Relaxed structures from a DFT study of I on O's site at the I1 stacking fault on (0001) in ZnO (P63mc)

They can include metastable forms and reference structures, such as a clean host or a free molecule. Learned potentials proposed many of the starting structures, and made any amorphous part.

A guest at one site (IO107Zn108, charge +1), relaxed in r2SCAN:
216
Lattice="9.7068 -5.6042 0 0 11.2085 0 -1.6178 0.934 23.4646" pbc="T T T"
I 1.617 2.802 1.831
O 4.853 -2.802 1.919
O 8.089 2.802 1.919
O 7.983 -2.819 1.954
O 3.302 -0.085 1.954
O 6.501 -0.018 1.954
O 4.96 2.786 1.954
O 6.442 5.587 1.954
O -0.039 5.704 1.954
O 3.275 5.704 1.954
O 1.618 8.44 1.954
O -0.067 11.124 1.954
Zn 4.933 -0.995 2.6
Zn 8.118 -0.951 2.591
Zn 1.618 -0.901 2.591
Zn 6.563 1.829 2.6
Zn 8.01 4.609 2.6
Zn 4.825 4.653 2.591
Zn 6.379 7.433 2.6
Zn -0.013 7.571 2.6
Zn 3.248 7.571 2.6
Zn 9.261 -3.994 2.8
Zn 3.68 1.611 2.8
Zn 1.618 5.184 2.8
O 1.618 -0.929 4.571
O 4.86 -0.938 4.575
O 8.094 -0.937 4.57
O 6.478 1.864 4.575
O 4.848 4.667 4.571
O 8.082 4.666 4.575
O -0.001 7.48 4.575
O 3.236 7.48 4.575
O 6.464 7.469 4.575
O -0.051 1.839 4.674
O 3.286 1.839 4.675
O 1.618 4.729 4.674
Zn 4.853 -2.802 5.233
Zn 6.474 -0.002 5.22
Zn 1.617 2.802 5.188
Zn 8.089 2.802 5.233
Zn 6.468 5.603 5.221
Zn 1.617 8.409 5.221
Zn 8.044 -2.776 5.274
Zn 3.236 -0.052 5.274
Zn 4.898 2.828 5.274
Zn -0.045 5.63 5.274
Zn 3.28 5.63 5.273
Zn 0 11.156 5.273
O 4.853 -2.802 7.195
O 8.078 -2.796 7.225
O 3.235 -0.013 7.225
O 6.472 -0.001 7.187
O 1.617 2.802 7.163
O 4.864 2.808 7.225
O 8.089 2.801 7.195
O -0.012 5.61 7.225
O 3.246 5.611 7.225
O 6.471 5.604 7.188
O 1.617 8.406 7.188
O -0.001 11.196 7.225
Zn 4.865 -0.937 7.844
Zn 0.004 1.871 7.822
Zn 3.229 1.871 7.82
Zn 6.479 1.859 7.844
Zn 1.617 4.664 7.822
Zn 8.078 4.666 7.844
Zn 0.002 7.482 7.845
Zn 3.233 7.483 7.844
Zn 6.463 7.465 7.845
Zn 8.08 -0.929 7.859
Zn 4.862 4.676 7.857
Zn 1.617 10.263 7.857
O 4.857 -0.933 9.808
O 8.087 -0.933 9.819
O 0.001 1.869 9.793
O 3.231 1.87 9.79
O 6.472 1.864 9.808
O 1.617 4.668 9.793
O 4.856 4.673 9.817
O 8.087 4.668 9.808
O 0.001 7.473 9.808
O 3.236 7.475 9.808
O 6.471 7.471 9.808
O 1.616 10.271 9.817
Zn 4.855 -2.801 10.438
Zn 8.093 -2.806 10.436
Zn -0.002 0.005 10.433
Zn 3.236 0.005 10.428
Zn 6.471 0 10.45
Zn 1.616 2.803 10.432
Zn 4.849 2.799 10.428
Zn 8.088 2.799 10.438
Zn 0.005 5.602 10.436
Zn 3.23 5.604 10.433
Zn 6.474 5.605 10.444
Zn 1.618 8.403 10.444
O 4.856 -2.8 12.41
O 8.093 -2.802 12.412
O -0.001 0.004 12.41
O 3.233 0.003 12.403
O 6.474 -0.002 12.422
O 1.614 2.804 12.407
O 4.849 2.803 12.403
O 8.088 2.798 12.41
O 0.002 5.6 12.412
O 3.231 5.603 12.41
O 6.475 5.605 12.415
O 1.619 8.402 12.415
Zn 8.089 -4.667 13.041
Zn 3.236 -1.865 13.026
Zn 6.476 -1.873 13.04
Zn 1.618 0.937 13.034
Zn 4.851 0.935 13.023
Zn 8.095 0.932 13.04
Zn 0.001 3.736 13.046
Zn 3.233 3.734 13.034
Zn 6.469 3.733 13.026
Zn 1.615 6.536 13.041
Zn 4.851 6.538 13.022
Zn -0.001 9.342 13.022
O 8.087 -4.664 15.016
O 3.236 -1.867 14.998
O 6.475 -1.874 15.015
O 1.62 0.94 15.01
O 4.852 0.935 14.994
O 8.096 0.933 15.015
O 0 3.736 15.024
O 3.231 3.73 15.01
O 6.47 3.735 14.997
O 1.611 6.537 15.016
O 4.853 6.538 14.993
O -0.001 9.34 14.993
Zn 8.091 -2.801 15.646
Zn 3.241 -0.002 15.616
Zn 6.467 0.002 15.606
Zn 1.617 2.802 15.644
Zn 4.857 2.798 15.616
Zn 8.09 2.809 15.616
Zn 0 5.601 15.646
Zn 3.24 5.605 15.607
Zn 6.465 5.601 15.615
Zn 1.617 8.413 15.615
Zn 4.848 8.402 15.616
Zn 0.001 11.204 15.607
O 8.093 -2.8 17.637
O 3.247 -0.005 17.591
O 6.461 0.006 17.58
O 1.615 2.804 17.634
O 4.864 2.794 17.591
O 8.09 2.815 17.591
O 0 5.6 17.637
O 3.246 5.609 17.581
O 6.459 5.599 17.591
O 1.616 8.419 17.591
O 4.843 8.398 17.591
O 0 11.197 17.581
Zn 3.235 -1.868 18.221
Zn 6.446 -1.856 18.183
Zn 1.619 0.907 18.184
Zn 4.852 0.934 18.225
Zn 8.066 0.949 18.183
Zn 3.26 3.748 18.184
Zn 6.471 3.736 18.221
Zn 4.855 6.539 18.225
Zn 8.087 6.51 18.183
Zn 1.641 6.554 18.183
Zn 0 9.339 18.226
Zn 0 3.736 18.253
O 3.235 -1.868 20.199
O 6.426 -1.844 20.162
O 1.619 0.882 20.163
O 4.85 0.936 20.205
O 8.045 0.96 20.162
O 6.471 3.736 20.199
O 3.28 3.761 20.163
O 4.857 6.54 20.205
O 8.088 6.486 20.162
O 1.662 6.565 20.162
O 0 9.336 20.205
O 0 3.736 20.294
Zn 7.991 -2.859 20.676
Zn 1.716 2.745 20.678
Zn 0 5.717 20.676
Zn 3.245 -0.01 20.825
Zn 6.465 0.003 20.834
Zn 4.866 2.798 20.825
Zn 8.085 2.815 20.825
Zn 3.241 5.607 20.834
Zn 6.462 5.595 20.825
Zn 1.621 8.419 20.825
Zn 4.84 8.403 20.825
Zn 0 11.201 20.834
O 8.018 -2.844 22.668
O 1.689 2.761 22.668
Zn 0 3.736 22.654
O 0 5.687 22.668
O 0 0.027 22.82
O 3.25 0.001 22.804
O 6.495 -0.014 22.82
O 4.86 2.789 22.804
O 8.097 2.814 22.804
O 3.212 5.59 22.82
O 6.457 5.605 22.804
O 1.61 8.419 22.804
O 4.847 8.393 22.804
Zn 3.236 -1.868 23.405
Zn 6.47 -1.889 23.424
Zn 1.636 0.943 23.425
Zn 4.87 0.924 23.431
Zn 3.237 3.716 23.425
Zn 6.471 3.736 23.405
Zn -1.601 6.549 23.424
Zn 1.601 6.549 23.424
Zn 4.837 6.528 23.431
Zn 8.071 6.547 23.424
Zn 0 9.359 23.431

A guest at one site (IO107Zn108, charge +1), relaxed in r2SCAN:
216
Lattice="9.7068 -5.6042 0 0 11.2085 0 -1.6178 0.934 23.4646" pbc="T T T"
Zn 3.235 -0.514 0.193
Zn 1.173 3.059 0.191
Zn 5.298 3.06 0.193
O 8.082 -2.798 1.967
O 0.005 0.003 1.963
O 6.466 0.003 1.964
O 8.096 2.806 1.968
O -0.007 5.608 1.967
O 3.235 5.598 1.963
O 6.478 5.608 1.968
O 1.617 8.398 1.968
O 4.853 8.398 1.968
O 3.235 -0.059 2.067
O 1.567 2.831 2.066
O 4.904 2.832 2.067
Zn 6.471 -3.736 2.626
Zn 8.086 -0.933 2.613
Zn 3.235 1.868 2.58
Zn 8.092 4.672 2.613
Zn 0 7.472 2.626
Zn 3.235 7.469 2.613
Zn 4.898 -0.96 2.666
Zn -0.045 1.842 2.666
Zn 6.516 1.842 2.666
Zn 1.617 4.722 2.666
Zn 4.853 4.722 2.667
Zn 1.572 10.248 2.667
O 6.472 -3.736 4.588
O 4.864 -0.94 4.618
O 8.088 -0.934 4.58
O -0.011 1.863 4.617
O 3.234 1.869 4.555
O 6.482 1.862 4.618
O 1.617 4.682 4.617
O 4.854 4.684 4.618
O 8.09 4.671 4.58
O 0 7.472 4.588
O 3.235 7.471 4.58
O 1.606 10.268 4.618
Zn 8.082 -2.795 5.237
Zn 3.235 0.007 5.213
Zn 1.622 2.799 5.217
Zn 4.847 2.799 5.213
Zn 8.097 2.81 5.237
Zn -0.01 5.607 5.237
Zn 6.482 5.608 5.238
Zn 1.62 8.395 5.238
Zn 4.851 8.395 5.237
Zn 6.481 -0.005 5.25
Zn 3.234 5.614 5.25
Zn -0.009 11.205 5.25
O 8.088 -2.8 7.2
O -0.002 0.001 7.21
O 3.235 0.005 7.183
O 6.473 -0.001 7.21
O 1.619 2.801 7.187
O 4.849 2.8 7.183
O 8.092 2.805 7.2
O -0.002 5.603 7.2
O 3.233 5.605 7.21
O 6.475 5.605 7.201
O 1.618 8.403 7.201
O 4.852 8.402 7.2
Zn 6.473 -3.735 7.831
Zn 1.622 -0.933 7.821
Zn 4.846 -0.933 7.82
Zn 8.091 -0.935 7.837
Zn 0.003 1.873 7.83
Zn 3.234 1.869 7.827
Zn 6.467 1.874 7.82
Zn 1.615 4.665 7.83
Zn 4.854 4.665 7.821
Zn 8.09 4.67 7.836
Zn -0.001 7.47 7.831
Zn 3.236 7.471 7.836
O 6.475 -3.732 9.798
O 1.619 -0.933 9.791
O 4.847 -0.932 9.79
O 8.09 -0.935 9.802
O 0.003 1.871 9.801
O 3.233 1.87 9.797
O 6.466 1.873 9.79
O 1.617 4.666 9.801
O 4.853 4.669 9.791
O 8.093 4.672 9.802
O -0.001 7.467 9.798
O 3.237 7.468 9.802
Zn 4.854 -2.799 10.415
Zn 8.092 -2.801 10.429
Zn 0.005 0.001 10.424
Zn 3.232 0.001 10.424
Zn 6.468 0.002 10.406
Zn 1.619 2.802 10.436
Zn 4.85 2.805 10.424
Zn 8.087 2.8 10.415
Zn 0.001 5.601 10.429
Zn 3.237 5.599 10.424
Zn 6.47 5.605 10.411
Zn 1.617 8.407 10.411
O 4.853 -2.801 12.391
O 8.093 -2.797 12.409
O 0.007 0 12.405
O 3.229 0.001 12.404
O 6.471 0 12.382
O 1.618 2.802 12.418
O 4.849 2.808 12.404
O 8.088 2.801 12.391
O -0.002 5.598 12.409
O 3.239 5.598 12.405
O 6.47 5.604 12.386
O 1.617 8.408 12.386
Zn 6.466 -1.862 13.009
Zn 1.617 0.935 13.038
Zn 4.857 0.932 12.999
Zn 8.082 0.935 13.009
Zn 0.002 3.735 13.04
Zn 3.234 3.736 13.038
Zn 6.475 3.74 13.009
Zn 1.619 6.543 13
Zn 4.859 6.542 13.009
Zn 8.085 6.535 13
Zn 0 9.334 13.009
Zn 3.234 9.335 13.009
O 6.46 -1.86 14.984
O 1.617 0.938 15.029
O 4.863 0.928 14.973
O 8.076 0.939 14.984
O 0.003 3.734 15.03
O 3.232 3.734 15.029
O 6.481 3.744 14.984
O 4.865 6.544 14.984
O 8.079 6.532 14.974
O 1.618 6.55 14.974
O 0.001 9.327 14.984
O 3.234 9.328 14.984
Zn 4.853 -2.802 15.613
Zn 8.064 -2.815 15.576
Zn 3.258 -0.015 15.577
Zn 6.471 0 15.619
Zn 1.618 2.802 15.645
Zn 4.878 2.79 15.577
Zn 8.088 2.802 15.613
Zn -0.002 5.632 15.576
Zn 3.237 5.632 15.577
Zn 6.47 5.604 15.618
Zn 1.617 8.408 15.619
Zn -0.023 11.193 15.577
O 4.853 -2.802 17.592
O 8.044 -2.827 17.555
O 3.28 -0.026 17.555
O 6.474 -0.002 17.598
O 4.898 2.777 17.555
O 8.089 2.802 17.592
O 6.467 5.602 17.598
O -0.001 5.656 17.555
O 3.236 5.656 17.556
O 1.617 8.41 17.598
O -0.044 11.182 17.555
O 1.618 2.802 17.687
Zn 1.618 0.821 18.07
Zn -0.098 3.793 18.069
Zn 3.333 3.793 18.069
Zn 6.458 -1.865 18.217
Zn 4.859 0.931 18.227
Zn 8.079 0.944 18.218
Zn 6.484 3.74 18.218
Zn 1.618 6.545 18.226
Zn 4.863 6.548 18.218
Zn 8.083 6.535 18.226
Zn -0.004 9.327 18.218
Zn 3.239 9.328 18.218
Zn 1.617 2.802 20.047
O 1.617 0.852 20.061
O -0.072 3.777 20.06
O 3.307 3.777 20.061
O 8.112 -4.657 20.213
O 6.464 -1.855 20.197
O 4.83 0.948 20.214
O 8.074 0.933 20.197
O 6.477 3.749 20.197
O 1.618 6.511 20.213
O 4.868 6.537 20.197
O 0.008 9.328 20.197
O 3.227 9.328 20.197
Zn 4.853 -2.802 20.798
Zn 8.087 -2.782 20.817
Zn 3.218 -0.011 20.817
Zn 6.454 0.01 20.824
Zn 4.854 2.823 20.817
Zn 8.089 2.802 20.798
Zn -0.019 5.595 20.817
Zn 3.254 5.595 20.817
Zn 6.488 5.614 20.824
Zn 1.617 8.387 20.824
Zn 0.017 11.197 20.817
I 1.618 2.802 22.688
O 4.853 -2.802 22.777
O 7.982 -2.786 22.811
O 3.275 -0.1 22.811
O 6.441 0.017 22.811
O 4.96 2.818 22.811
O 8.089 2.802 22.777
O 6.501 5.622 22.811
O -0.067 5.689 22.811
O 3.302 5.689 22.811
O 1.618 8.372 22.811
O -0.04 11.109 22.811
Zn -1.589 0.951 23.448
Zn 4.824 0.951 23.448
Zn 1.618 6.505 23.448
Zn 6.379 -1.829 23.457
Zn 8.01 0.994 23.457
Zn 6.563 3.775 23.458
Zn 4.933 6.599 23.457
Zn -0.013 9.242 23.457
Zn 3.248 9.242 23.458
